Relaxed crystal structures

V2Se3 (C2/m), relaxed in r2SCAN+rVV10:
{"group": "C2/m", "cell": {"a": 13.128, "b": 3.243, "c": 11.438, "beta": 123.93}, "sites": [["V", "4i", 0.0824, 0, 0.1363], ["V", "4i", 0.2584, 0, 0.6038], ["Se", "4i", 0.0831, 0, 0.356], ["Se", "4i", 0.3103, 0, 0.2938], ["Se", "4i", 0.398, 0, 0.0257]]}

TiV2O4 (Fd-3m), relaxed in r2SCAN+rVV10:
{"group": "Fd-3m", "origin": 2, "cell": {"a": 8.447}, "sites": [["Ti", "8a", 0.125, 0.125, 0.125], ["V", "16d", 0.5, 0.5, 0.5], ["O", "32e", 0.2514, 0.2514, 0.2514]]}

TiV2O4 (Cmmm), relaxed in r2SCAN+rVV10:
{"group": "Cmmm", "cell": {"a": 5.962, "b": 8.26, "c": 2.989}, "sites": [["Ti", "2a", 0, 0, 0], ["V", "4f", 0.25, 0.25, 0.5], ["O", "4h", 0.221, 0, 0.5], ["O", "4i", 0, 0.2413, 0]]}

AcVO4 (I41/amd), relaxed in r2SCAN+rVV10:
{"group": "I4_1/amd", "origin": 2, "cell": {"a": 7.608, "c": 6.703}, "sites": [["Ac", "4a", 0, 0.75, 0.125], ["V", "4b", 0, 0.25, 0.375], ["O", "16h", 0, 0.0756, 0.2134]]}

AcVO4 (P21/c), relaxed in r2SCAN+rVV10:
{"group": "P2_1/n", "cell": {"a": 7.162, "b": 7.438, "c": 6.848, "beta": 104.28}, "sites": [["Ac", "4e", 0.2774, 0.1589, 0.1042], ["V", "4e", 0.3031, 0.1667, 0.6141], ["O", "4e", 0.2442, 0.0017, 0.4345], ["O", "4e", 0.385, 0.3398, 0.4913], ["O", "4e", 0.483, 0.1095, 0.8168], ["O", "4e", 0.123, 0.2236, 0.7239]]}

V2Si2O7 (P-1), relaxed in r2SCAN+rVV10:
{"group": "P-1", "cell": {"a": 4.632, "b": 5.088, "c": 5.291, "alpha": 105.48, "beta": 96.44, "gamma": 97.93}, "sites": [["V", "2i", 0.4907, 0.3237, 0.6919], ["Si", "2i", 0.0949, 0.7721, 0.7701], ["O", "1a", 0, 0, 0], ["O", "2i", 0.2255, 0.4032, 0.3929], ["O", "2i", 0.2888, 0.9324, 0.6016], ["O", "2i", 0.2902, 0.591, 0.914]]}

MgV2O5 (Cmcm), relaxed in r2SCAN+U+rVV10:
{"group": "Cmcm", "cell": {"a": 3.667, "b": 9.947, "c": 10.979}, "sites": [["Mg", "4c", 0, 0.1126, 0.25], ["V", "8f", 0, 0.1987, 0.597], ["O", "4c", 0, 0.6991, 0.25], ["O", "8f", 0, 0.039, 0.6267], ["O", "8f", 0, 0.2372, 0.0783]]}
